Relaxed structures from a DFT study of interstitial C near the interface of SiO2 on the polar faces of 4H-SiC

They can include metastable forms and reference structures, such as a clean host or a free molecule. Learned potentials proposed many of the starting structures, and made any amorphous part.

A periodic cell (C92H8O63Si120, charge +2), relaxed in r2SCAN:
283
Lattice="11.0972 0 0 -0.4268 11.089 0 -0.8096 0.6209 25.9901" pbc="T T T"
C 4.054 4.648 0.484
C 4.921 1.645 0.628
C 3.165 7.638 0.607
C 10.842 0.12 0.745
C 7.952 1.049 0.715
C 1.875 2.393 0.735
C 0.963 5.312 0.705
C 6.153 6.875 0.681
C 8.272 9.034 0.689
C 2.309 10.57 0.735
C 10.001 3.06 0.765
C 7.024 3.9 0.757
C 9.176 6.076 0.797
C 0.176 8.299 0.785
C 5.295 9.825 0.766
Si 2.746 5.868 1.136
Si 3.616 2.911 1.2
Si 7.027 10.329 1.241
Si 1.449 0.671 1.348
Si 6.587 2.184 1.317
Si 0.592 3.589 1.35
Si 5.73 5.143 1.264
Si 7.846 7.33 1.33
Si 4.871 8.095 1.306
Si 1.889 8.829 1.314
Si 4.024 11.053 1.331
Si 8.728 4.327 1.363
Si -0.233 6.596 1.41
Si 9.976 9.509 1.355
Si 9.625 1.373 1.468
C 3.608 2.912 3.139
C 2.742 5.861 3.1
C 1.458 0.679 3.237
C 6.588 2.161 3.214
C 0.603 3.62 3.237
C 8.725 4.368 3.245
C 5.722 5.125 3.174
C 7.868 7.329 3.222
C 4.872 8.082 3.201
C 1.896 8.818 3.213
C 9.993 9.531 3.246
C 7.028 10.32 3.174
C 4.027 11.045 3.22
C 9.594 1.397 3.313
C -0.23 6.583 3.272
Si 6.166 0.437 3.825
Si 3.173 1.188 3.813
Si 5.303 3.402 3.799
Si 2.322 4.147 3.771
Si 7.43 5.605 3.83
Si 4.44 6.351 3.795
Si 1.487 7.086 3.823
Si 6.585 8.581 3.814
Si 3.598 9.314 3.832
Si 0.202 1.906 3.891
Si 8.294 2.644 3.857
Si 10.434 4.856 3.864
Si 9.574 7.815 3.867
Si 0.611 10.037 3.854
Si 8.719 10.76 3.875
C 6.166 0.426 5.734
C 3.174 1.186 5.728
C 5.304 3.396 5.712
C 2.313 4.159 5.683
C 7.434 5.607 5.737
C 4.447 6.353 5.717
C 1.482 7.092 5.733
C 6.584 8.576 5.729
C 3.599 9.308 5.742
C 0.195 1.909 5.781
C 8.298 2.645 5.751
C 10.428 4.864 5.756
C 9.577 7.819 5.761
C 0.615 10.042 5.763
C 8.717 10.765 5.77
Si 6.589 2.154 6.314
Si 3.576 2.934 6.281
Si 0.624 3.646 6.348
Si 5.725 5.122 6.336
Si 2.749 5.864 6.348
Si 7.86 7.338 6.348
Si 4.027 11.029 6.328
Si 1.475 0.678 6.376
Si 9.575 1.404 6.366
Si 8.719 4.375 6.355
Si -0.226 6.592 6.352
Si 4.88 8.075 6.351
Si 1.898 8.812 6.37
Si 10.004 9.541 6.382
Si 7.011 10.286 6.377
C 6.583 2.144 8.23
C 3.554 2.951 8.165
C 0.628 3.647 8.243
C 5.725 5.117 8.245
C -0.219 6.594 8.243
C 7.86 7.34 8.24
C 1.48 0.68 8.29
C 9.572 1.401 8.255
C 8.721 4.364 8.253
C 2.746 5.865 8.264
C 4.883 8.075 8.264
C 1.906 8.814 8.28
C 10.01 9.545 8.281
C 7.012 10.289 8.294
C 4.028 11.033 8.264
Si 4.827 1.721 8.616
Si 10.032 3.117 8.84
Si 6.991 3.865 8.838
Si 9.159 6.122 8.824
Si 7.877 0.922 8.904
Si 1.887 2.421 8.875
Si 4.019 4.641 8.87
Si 1.044 5.362 8.896
Si 6.165 6.838 8.884
Si 3.184 7.58 8.905
Si 0.196 8.31 8.895
Si 8.3 9.049 8.902
Si 5.312 9.788 8.912
Si 2.333 10.532 8.912
Si -0.664 11.272 8.901
C 4.625 1.954 10.489
C 10.055 3.092 10.716
C 6.99 3.817 10.717
C 9.167 6.115 10.685
C 7.941 0.895 10.842
C 1.887 2.414 10.812
C 4.036 4.65 10.81
C 1.051 5.348 10.82
C 6.182 6.802 10.794
C 3.199 7.573 10.828
C 0.2 8.294 10.796
C 8.314 9.034 10.809
C 5.347 9.724 10.84
C 2.364 10.521 10.83
C -0.632 11.265 10.804
Si 8.752 4.362 11.127
C 5.267 1.269 11.332
Si 1.495 0.668 11.431
Si 5.783 5.08 11.418
Si -0.255 6.565 11.409
Si 7.895 7.291 11.407
Si 1.889 8.779 11.444
Si 10.029 9.536 11.415
Si 9.656 1.415 11.477
Si 0.583 3.642 11.468
Si 2.745 5.875 11.47
Si 4.917 7.997 11.491
Si 7.056 10.249 11.475
Si 6.906 2.196 11.644
Si 3.437 3.077 11.556
Si 4.016 10.701 11.668
C 8.749 4.315 12.858
C 1.497 0.669 13.281
C 5.829 5.063 13.296
C -0.278 6.529 13.311
C 7.913 7.258 13.303
C 1.885 8.777 13.323
C 10.032 9.551 13.285
C 0.579 3.619 13.421
C 2.79 5.846 13.376
C 4.928 8.026 13.438
C 7.037 10.262 13.357
C 9.614 1.442 13.462
C 6.685 2.165 13.514
C 3.605 2.901 13.457
C 4.024 10.905 13.523
Si 7.655 5.432 13.832
Si 10.217 4.798 13.874
Si 1.421 7.056 13.93
Si 9.606 7.81 13.878
Si 0.629 10.036 13.919
Si 3.166 1.121 14
Si 0.251 1.865 14.027
Si 8.422 2.884 13.987
Si 5.372 3.411 14.011
Si 4.562 6.275 13.966
Si 6.676 8.502 14.001
Si 8.753 10.762 13.97
Si 6.2 0.381 14.052
Si 2.244 4.197 14.083
Si 3.549 9.145 14.129
C 8.764 4.429 15.194
H 1.265 7.113 15.378
O 9.548 7.939 15.504
O 6.063 0.374 15.648
O 2.968 1.051 15.623
O 5.489 3.609 15.632
O 4.786 6.135 15.588
O 6.999 8.547 15.624
O 0.695 10.222 15.555
O 8.746 10.503 15.593
O 0.456 1.666 15.677
O 1.999 4.46 15.685
O 3.304 8.862 15.716
Si 8.495 8.994 16.178
Si 1.548 0.549 16.27
H 8.76 4.489 16.279
Si 5.173 4.895 16.581
Si 6.23 0.713 17.217
H 10.437 1.811 17.166
Si 2.379 5.09 17.154
O 2.41 6.706 17.151
Si 3.061 8.195 17.201
O 7.464 1.748 17.323
O 3.864 4.538 17.449
O 6.27 5.259 17.693
O 8.752 8.944 17.738
O 4.892 1.439 17.777
O 4.534 8.133 17.84
O 6.073 10.367 17.925
O 1.25 11.495 17.858
O 10.021 1.509 17.983
O 2.07 9.081 18.113
O 1.47 4.502 18.344
Si 8.609 2.14 18.406
O 8.726 3.764 18.501
O 8.955 6.465 18.704
Si 5.571 9.024 18.698
Si 8.394 7.963 18.978
Si 1.47 10.314 18.987
O 6.781 8.029 19.081
Si 4.564 2.186 19.189
O 3.002 2.569 19.316
Si 5.898 5.011 19.304
O 5.5 3.455 19.443
Si 8.723 5.056 19.489
Si 1.875 3.655 19.691
O 0.039 10.03 19.656
O 8.139 1.447 19.788
H 4.848 5.906 19.776
O 4.829 9.504 20.031
O 0.535 2.936 20.242
O 7.255 5.2 20.161
O 2.496 10.649 20.21
O 4.982 1.118 20.314
O 9.052 8.569 20.304
O 9.838 4.845 20.626
Si 4.05 10.731 20.715
Si 10.08 9.696 20.837
O 2.42 4.644 20.88
Si 8.65 1.163 21.293
Si -0.513 3.579 21.316
O 9.23 10.982 21.32
O 9.498 2.475 21.74
O 1.04 6.702 21.742
O -0.219 9.046 22.085
O 7.333 0.926 22.22
Si 1.639 5.254 22.173
O 4.51 10.644 22.262
O 0.405 4.218 22.512
Si 0.191 7.645 22.75
Si 5.612 11.522 23.082
O 9.954 6.81 23.187
O 2.527 5.532 23.498
O 5.21 1.58 23.825
O 1.137 7.914 24.044
O 8.815 4.475 24.084
O 4.103 3.714 24.208
O 2.607 1.599 24.349
O 9.759 2.046 24.307
O 5.082 6 24.298
O 3.933 8.194 24.253
O 6.677 8.258 24.259
O 2.379 10.126 24.313
O 8.704 10.383 24.318
O 6.154 10.67 24.333
O -0.01 11.248 24.314
Si 9.578 5.89 24.451
Si 3.677 5.192 24.585
Si 4.061 2.218 24.729
Si 2.437 8.571 24.743
Si 5.32 7.526 24.796
Si 7.315 9.677 24.823
Si 1.49 11.33 24.876
Si 9.624 11.637 24.866
Si 8.785 3.135 25.023
O 7.435 2.15 25.31
O -0.107 5.668 25.269
O 8.543 6.782 25.341
H 0.983 3.024 25.629
H 6.247 4.51 25.652
H -0.656 8.873 25.679
H 4.453 10.454 25.663

A periodic cell (C92H8O63Si120, charge +1, net moment 1 μB), relaxed in r2SCAN:
283
Lattice="11.0972 0 0 -0.4268 11.089 0 -0.8096 0.6209 25.9901" pbc="T T T"
C 4.06 4.611 0.488
C 4.93 1.612 0.635
C 3.172 7.6 0.61
C 10.852 0.086 0.743
C 7.963 1.015 0.719
C 1.887 2.357 0.744
C 0.974 5.277 0.711
C 6.16 6.837 0.682
C 8.277 9.001 0.681
C 2.319 10.533 0.741
C 10.016 3.026 0.767
C 7.035 3.864 0.76
C 9.186 6.041 0.8
C 0.185 8.262 0.787
C 5.306 9.791 0.766
Si 3.626 2.875 1.218
Si 2.756 5.829 1.152
Si 7.036 10.295 1.25
Si 6.597 2.149 1.327
Si 5.74 5.104 1.273
Si 7.856 7.295 1.332
Si 4.879 8.059 1.312
Si 1.898 8.792 1.324
Si 4.034 11.017 1.343
Si 1.461 0.635 1.358
Si 0.607 3.554 1.364
Si 8.74 4.291 1.371
Si -0.223 6.559 1.419
Si 9.985 9.473 1.355
Si 9.636 1.339 1.474
C 2.755 5.817 3.113
C 1.473 0.642 3.243
C 6.599 2.125 3.219
C 3.623 2.874 3.15
C 0.623 3.584 3.247
C 8.74 4.33 3.249
C 5.733 5.085 3.18
C 7.881 7.291 3.219
C 4.883 8.043 3.2
C 1.909 8.778 3.217
C 10.005 9.494 3.242
C 7.038 10.284 3.175
C 4.038 11.009 3.226
C 9.607 1.362 3.313
C -0.217 6.545 3.277
Si 6.176 0.402 3.839
Si 3.189 1.153 3.836
Si 5.315 3.361 3.824
Si 2.344 4.101 3.804
Si 7.443 5.567 3.837
Si 4.454 6.313 3.806
Si 1.502 7.045 3.835
Si 6.596 8.541 3.816
Si 3.612 9.277 3.844
Si 0.217 1.871 3.899
Si 8.303 2.606 3.87
Si 10.449 4.817 3.876
Si 9.586 7.778 3.872
Si 0.624 10 3.86
Si 8.732 10.725 3.876
C 6.177 0.39 5.738
C 3.191 1.147 5.745
C 5.32 3.354 5.733
C 2.347 4.101 5.723
C 7.449 5.567 5.738
C 4.462 6.313 5.72
C 1.5 7.045 5.739
C 6.597 8.533 5.721
C 3.615 9.272 5.744
C 0.212 1.874 5.778
C 8.305 2.605 5.757
C 10.448 4.822 5.763
C 9.591 7.781 5.762
C 0.63 10.004 5.762
C 8.732 10.73 5.762
Si 1.489 0.645 6.386
Si 9.593 1.372 6.361
Si 6.594 2.112 6.358
Si 3.617 2.87 6.365
Si 0.646 3.603 6.371
Si 8.734 4.333 6.362
Si 5.738 5.082 6.351
Si 2.771 5.816 6.371
Si -0.21 6.552 6.361
Si 7.872 7.298 6.352
Si 4.893 8.036 6.356
Si 1.915 8.77 6.371
Si 10.018 9.508 6.381
Si 7.023 10.245 6.365
Si 4.043 10.995 6.362
C 9.599 1.374 8.238
C 5.739 5.082 8.25
C -0.206 6.557 8.247
C 7.871 7.3 8.239
C 1.489 0.652 8.285
C 6.593 2.099 8.257
C 3.619 2.869 8.272
C 0.652 3.605 8.262
C 8.74 4.33 8.251
C 2.773 5.814 8.281
C 4.897 8.032 8.263
C 1.915 8.77 8.268
C 10.02 9.517 8.272
C 7.023 10.241 8.258
C 4.039 10.986 8.263
Si 7.008 3.837 8.838
Si 9.17 6.083 8.829
Si 7.906 0.87 8.856
Si 4.871 1.619 8.889
Si 1.923 2.382 8.922
Si 10.047 3.087 8.853
Si 4.05 4.583 8.922
Si 1.065 5.326 8.905
Si 6.174 6.799 8.895
Si 3.196 7.542 8.909
Si 0.204 8.283 8.885
Si 8.309 9.016 8.886
Si 5.318 9.755 8.897
Si 2.333 10.497 8.895
Si -0.653 11.249 8.899
C 10.064 3.083 10.734
C 7.002 3.808 10.722
C 9.169 6.082 10.688
C 7.93 0.851 10.752
C 4.861 1.606 10.814
C 1.933 2.399 10.846
C 1.069 5.332 10.822
C 6.177 6.789 10.813
C 3.199 7.548 10.824
C 0.195 8.289 10.777
C 8.31 9.012 10.788
C 5.317 9.756 10.812
C 2.321 10.5 10.788
C -0.658 11.269 10.805
C 4.062 4.586 10.855
Si 6.62 2.053 11.229
Si 8.749 4.323 11.159
Si 1.484 0.664 11.41
Si -0.243 6.56 11.376
Si 7.898 7.274 11.39
Si 1.894 8.781 11.41
Si 10.02 9.537 11.393
Si 7.034 10.235 11.411
Si 4.008 10.955 11.446
Si 9.595 1.419 11.46
Si 3.635 2.882 11.521
Si 0.631 3.616 11.464
Si 5.785 5.055 11.456
Si 2.78 5.827 11.466
Si 4.906 8.035 11.461
C 8.78 4.373 12.899
C 6.539 1.775 13.051
C 1.489 0.683 13.273
C -0.258 6.581 13.266
C 7.927 7.276 13.289
C 1.857 8.789 13.288
C 10.013 9.584 13.269
C 7.031 10.234 13.317
C 0.603 3.646 13.428
C 5.844 5.097 13.391
C 2.802 5.857 13.381
C 4.919 8.06 13.406
C 3.946 10.904 13.381
C 9.592 1.482 13.483
C 3.631 2.905 13.531
Si 10.295 4.892 13.855
Si 7.702 5.488 13.874
Si 1.429 7.079 13.889
Si 9.614 7.845 13.854
Si 0.613 10.054 13.9
Si 5.636 11.281 13.943
Si 3.165 1.126 13.995
Si 0.258 1.884 14.007
C 6.816 2.619 14.037
Si 4.546 6.344 13.979
Si 6.674 8.49 13.968
Si 3.512 9.176 14.038
Si 8.725 10.792 13.961
Si 8.618 3.042 14.143
Si 2.27 4.206 14.097
Si 5.244 3.564 14.277
C 8.967 4.605 15.244
H 1.236 7.138 15.327
O 6.009 0.466 15.53
O 9.549 7.962 15.486
O 0.646 10.228 15.547
O 2.966 0.987 15.621
O 4.728 6.339 15.622
O 6.986 8.539 15.597
O 8.704 10.515 15.585
O 0.456 1.693 15.664
O 2.049 4.511 15.717
O 3.289 8.955 15.659
O 5.218 3.826 15.875
Si 8.477 8.998 16.151
Si 1.52 0.554 16.251
H 9.028 4.709 16.323
Si 5.054 5.191 16.728
Si 6.189 0.725 17.12
H 10.421 1.847 17.148
O 2.215 6.861 17.108
Si 2.999 8.289 17.134
Si 2.268 5.243 17.169
O 7.43 1.747 17.272
O 4.869 1.433 17.741
O 3.769 4.926 17.656
O 8.715 8.943 17.718
O 6.207 5.497 17.801
O 4.462 8.14 17.809
O 6.027 10.355 17.778
O 1.595 0.472 17.852
O 9.983 1.557 17.958
O 2.081 9.21 18.084
O 1.352 4.593 18.33
Si 8.556 2.154 18.373
O 8.636 3.78 18.491
Si 5.511 9.062 18.624
O 8.881 6.476 18.709
Si 8.335 7.985 18.963
Si 1.429 10.39 18.976
Si 4.536 2.244 19.115
O 6.722 8.093 19.075
O 2.977 2.661 19.176
O 5.488 3.509 19.331
Si 5.867 5.079 19.383
Si 8.681 5.062 19.491
Si 1.84 3.708 19.628
O 0.013 10.034 19.649
O 8.111 1.438 19.755
O 4.775 9.626 19.927
H 4.838 5.912 19.993
O 0.534 2.939 20.203
O 7.242 5.195 20.226
O 2.44 10.742 20.209
O 4.91 1.226 20.302
O 9.011 8.582 20.287
O 9.839 4.844 20.584
Si 4.007 10.821 20.673
O 2.406 4.655 20.843
Si 10.053 9.691 20.826
Si 8.632 1.167 21.262
Si -0.516 3.577 21.279
O 9.212 10.985 21.308
O 9.489 2.478 21.699
O 1.04 6.698 21.736
O -0.252 9.022 22.07
O 7.32 0.941 22.198
Si 1.638 5.246 22.155
O 4.499 10.682 22.207
O 0.401 4.209 22.479
Si 0.183 7.632 22.747
Si 5.61 11.514 23.064
O 9.96 6.78 23.189
O 2.53 5.503 23.482
O 5.22 1.553 23.847
O 1.136 7.906 24.034
O 8.836 4.439 24.084
O 4.088 3.679 24.204
O 9.772 2.01 24.295
O 5.08 5.963 24.295
O 3.937 8.155 24.252
O 6.681 8.217 24.262
O 2.396 10.096 24.32
O 8.706 10.354 24.314
O 6.156 10.62 24.28
O -0.001 11.205 24.317
O 2.613 1.562 24.355
Si 9.592 5.857 24.457
Si 3.672 5.159 24.586
Si 4.062 2.188 24.744
Si 2.443 8.539 24.749
Si 5.323 7.486 24.802
Si 7.315 9.644 24.815
Si 1.499 11.293 24.887
Si 9.633 11.602 24.867
Si 8.804 3.098 25.027
O 7.455 2.11 25.31
O -0.09 5.644 25.27
O 8.552 6.742 25.343
H 0.998 2.99 25.638
H 6.258 4.473 25.655
H -0.643 8.834 25.681
H 4.463 10.422 25.663

A periodic cell (C92H8O63Si120, charge +1, net moment 1 μB), relaxed in r2SCAN:
283
Lattice="11.0972 0 0 -0.4268 11.089 0 -0.8096 0.6209 25.9901" pbc="T T T"
C 4.061 4.617 0.493
C 4.927 1.617 0.627
C 3.169 7.605 0.608
C 10.847 0.09 0.741
C 7.959 1.02 0.715
C 1.883 2.363 0.739
C 0.969 5.282 0.71
C 6.159 6.842 0.678
C 8.275 9.005 0.682
C 2.313 10.539 0.735
C 10.011 3.031 0.767
C 7.032 3.87 0.757
C 9.18 6.046 0.799
C 0.177 8.267 0.781
C 5.302 9.795 0.761
Si 2.752 5.834 1.147
Si 3.623 2.88 1.211
Si 7.033 10.299 1.243
Si 6.594 2.155 1.319
Si 5.739 5.111 1.272
Si 7.852 7.301 1.333
Si 4.878 8.062 1.305
Si 1.889 8.796 1.313
Si 4.03 11.022 1.332
Si 1.455 0.64 1.352
Si 0.602 3.559 1.361
Si 8.736 4.297 1.37
Si -0.229 6.565 1.416
Si 9.98 9.479 1.355
Si 9.632 1.343 1.472
C 3.617 2.879 3.142
C 2.748 5.823 3.108
C 1.463 0.648 3.238
C 6.595 2.131 3.212
C 0.615 3.588 3.245
C 8.734 4.338 3.247
C 5.73 5.091 3.177
C 7.874 7.299 3.221
C 4.88 8.045 3.191
C 1.896 8.781 3.204
C 9.997 9.501 3.243
C 7.035 10.289 3.17
C 4.031 11.011 3.216
C 9.601 1.367 3.312
C -0.226 6.551 3.275
Si 6.172 0.406 3.824
Si 3.179 1.158 3.821
Si 5.309 3.368 3.812
Si 2.335 4.107 3.795
Si 7.437 5.574 3.838
Si 4.447 6.316 3.8
Si 1.493 7.049 3.828
Si 6.59 8.551 3.815
Si 3.601 9.271 3.818
Si 0.208 1.876 3.901
Si 8.301 2.613 3.863
Si 10.443 4.823 3.875
Si 9.579 7.785 3.872
Si 0.616 10.006 3.857
Si 8.725 10.732 3.878
C 6.169 0.395 5.721
C 3.18 1.15 5.727
C 8.305 2.616 5.749
C 5.314 3.362 5.719
C 2.336 4.109 5.713
C 7.441 5.577 5.74
C 4.454 6.314 5.714
C 1.488 7.047 5.732
C 6.588 8.548 5.726
C 3.598 9.251 5.703
C 0.199 1.879 5.786
C 10.442 4.829 5.763
C 9.583 7.79 5.762
C 0.621 10.012 5.762
C 8.723 10.739 5.769
Si 6.597 2.123 6.325
Si 3.605 2.88 6.336
Si 5.73 5.088 6.349
Si 4.881 8.037 6.344
Si 4.024 10.964 6.292
Si 1.481 0.653 6.386
Si 9.577 1.379 6.379
Si 0.639 3.61 6.374
Si 8.728 4.344 6.363
Si 2.76 5.823 6.365
Si -0.22 6.559 6.36
Si 7.864 7.312 6.354
Si 1.902 8.77 6.361
Si 10.009 9.517 6.387
Si 7.014 10.264 6.378
C 6.589 2.116 8.219
C 3.618 2.869 8.247
C -0.216 6.566 8.245
C 7.861 7.324 8.24
C 4.011 10.921 8.155
C 1.482 0.663 8.293
C 9.571 1.384 8.266
C 0.653 3.612 8.267
C 8.731 4.342 8.252
C 5.729 5.091 8.252
C 2.76 5.818 8.277
C 4.884 8.033 8.251
C 1.898 8.768 8.261
C 10.01 9.529 8.281
C 7.011 10.276 8.288
Si 4.871 1.545 8.656
Si 6.994 3.842 8.839
Si 9.161 6.105 8.828
Si 7.861 0.919 8.924
Si 1.932 2.392 8.933
Si 10.043 3.099 8.856
Si 4.036 4.589 8.916
Si 1.052 5.336 8.91
Si 6.166 6.815 8.885
Si 3.184 7.547 8.905
Si 0.19 8.287 8.892
Si 8.295 9.043 8.902
Si 5.306 9.751 8.881
Si 2.321 10.492 8.874
Si -0.665 11.262 8.909
C 4.786 1.243 10.436
C 10.06 3.104 10.729
C 7.02 3.896 10.708
C 9.168 6.138 10.686
C 4.034 4.669 10.849
C 1.049 5.352 10.832
C 6.175 6.829 10.793
C 3.185 7.58 10.824
C 0.178 8.295 10.791
C 8.292 9.066 10.805
C 5.32 9.736 10.81
C 2.286 10.486 10.784
C -0.659 11.287 10.809
C 7.865 0.956 10.867
C 1.943 2.428 10.871
Si 8.77 4.388 11.136
Si 1.483 0.684 11.428
C 5.012 2.16 11.351
Si 5.781 5.117 11.424
Si -0.258 6.574 11.412
Si 7.885 7.317 11.402
Si 1.866 8.779 11.427
Si 10.012 9.555 11.409
Si 9.609 1.435 11.482
Si 0.602 3.639 11.484
Si 2.743 5.886 11.48
Si 4.904 8.03 11.473
Si 7.014 10.293 11.461
Si 3.966 10.802 11.479
Si 6.822 2.304 11.66
Si 3.481 3.11 11.722
C 8.749 4.348 12.868
C 1.488 0.694 13.284
C 5.82 5.096 13.31
C -0.28 6.561 13.315
C 7.904 7.289 13.298
C 1.877 8.821 13.303
C 10.019 9.576 13.28
C 7.023 10.294 13.348
C 0.567 3.651 13.439
C 2.773 5.886 13.396
C 4.919 8.07 13.417
C 4.031 11.019 13.376
C 9.606 1.469 13.469
C 6.693 2.216 13.554
C 3.548 2.992 13.633
Si 7.652 5.463 13.835
Si 10.212 4.831 13.884
Si 1.416 7.107 13.93
Si 9.597 7.837 13.871
Si 0.615 10.064 13.91
Si 6.188 0.437 14.009
Si 3.158 1.165 14.004
Si 0.244 1.894 14.022
Si 8.418 2.915 13.999
Si 4.548 6.322 13.96
Si 6.664 8.539 13.985
Si 8.737 10.792 13.96
Si 5.368 3.455 14.075
Si 2.206 4.253 14.147
Si 3.555 9.229 14.053
C 8.77 4.47 15.201
H 1.248 7.199 15.374
O 9.533 7.964 15.5
O 5.996 0.397 15.613
O 2.977 0.977 15.625
O 4.774 6.206 15.587
O 6.982 8.572 15.614
O 0.649 10.227 15.555
O 8.725 10.529 15.588
O 0.466 1.691 15.676
O 5.547 3.693 15.69
O 1.883 4.57 15.732
O 3.323 8.967 15.662
Si 8.477 9.018 16.163
Si 1.532 0.549 16.259
H 8.765 4.536 16.286
Si 5.161 4.984 16.596
H 10.423 1.841 17.142
O 2.411 6.804 17.138
Si 3.078 8.285 17.14
Si 6.209 0.743 17.172
Si 2.349 5.191 17.168
O 7.444 1.777 17.293
O 3.832 4.61 17.428
O 6.227 5.373 17.732
O 8.734 8.962 17.728
O 4.878 1.457 17.772
O 4.548 8.193 17.788
O 1.63 0.447 17.857
O 6.089 10.409 17.892
O 10.004 1.563 17.966
O 2.109 9.166 18.083
Si 8.58 2.164 18.386
O 1.47 4.627 18.396
O 8.67 3.788 18.517
O 8.92 6.484 18.708
Si 5.568 9.078 18.664
Si 8.372 7.99 18.968
Si 1.464 10.358 18.974
O 6.761 8.078 19.091
Si 4.547 2.229 19.166
O 2.984 2.623 19.273
Si 5.865 5.065 19.326
O 5.484 3.5 19.411
Si 8.684 5.081 19.501
O 0.045 10.02 19.65
Si 1.874 3.708 19.69
O 8.131 1.45 19.767
H 4.806 5.931 19.836
O 4.805 9.573 19.982
O 0.526 2.984 20.222
O 7.224 5.238 20.188
O 2.473 10.706 20.209
O 4.949 1.184 20.321
O 9.041 8.584 20.296
O 9.807 4.867 20.632
Si 4.032 10.785 20.696
Si 10.08 9.698 20.827
O 2.437 4.64 20.917
Si 8.649 1.169 21.271
Si -0.528 3.601 21.303
O 9.241 10.996 21.305
O 9.494 2.484 21.719
O 1.042 6.699 21.75
O -0.233 9.036 22.08
O 7.338 0.926 22.206
Si 1.635 5.252 22.194
O 4.507 10.665 22.238
O 0.389 4.225 22.509
Si 0.183 7.639 22.753
Si 5.619 11.518 23.072
O 9.953 6.796 23.192
O 2.511 5.525 23.526
O 5.226 1.57 23.835
O 1.128 7.911 24.046
O 8.827 4.447 24.085
O 4.08 3.688 24.2
O 2.615 1.565 24.346
O 9.77 2.018 24.3
O 5.08 5.968 24.297
O 3.934 8.16 24.251
O 6.676 8.23 24.255
O 2.392 10.099 24.317
O 8.707 10.358 24.313
O 6.159 10.64 24.304
O -0.003 11.215 24.312
Si 9.583 5.866 24.455
Si 3.673 5.166 24.598
Si 4.063 2.195 24.733
Si 2.44 8.543 24.747
Si 5.322 7.494 24.797
Si 7.316 9.651 24.817
Si 1.496 11.299 24.88
Si 9.63 11.608 24.864
Si 8.799 3.106 25.026
O 7.451 2.118 25.308
O -0.101 5.649 25.271
O 8.541 6.75 25.341
H 0.991 2.997 25.633
H 6.259 4.486 25.652
H -0.659 8.837 25.676
H 4.462 10.424 25.658
